Relaxed crystal structures

TiVC2 (R-3m), relaxed in PBE:
{"group": "R-3m", "cell": {"a": 2.994, "c": 14.714}, "sites": [["V", "3a", 0, 0, 0], ["Ti", "3b", 0, 0, 0.5], ["C", "6c", 0, 0, 0.2531]]}
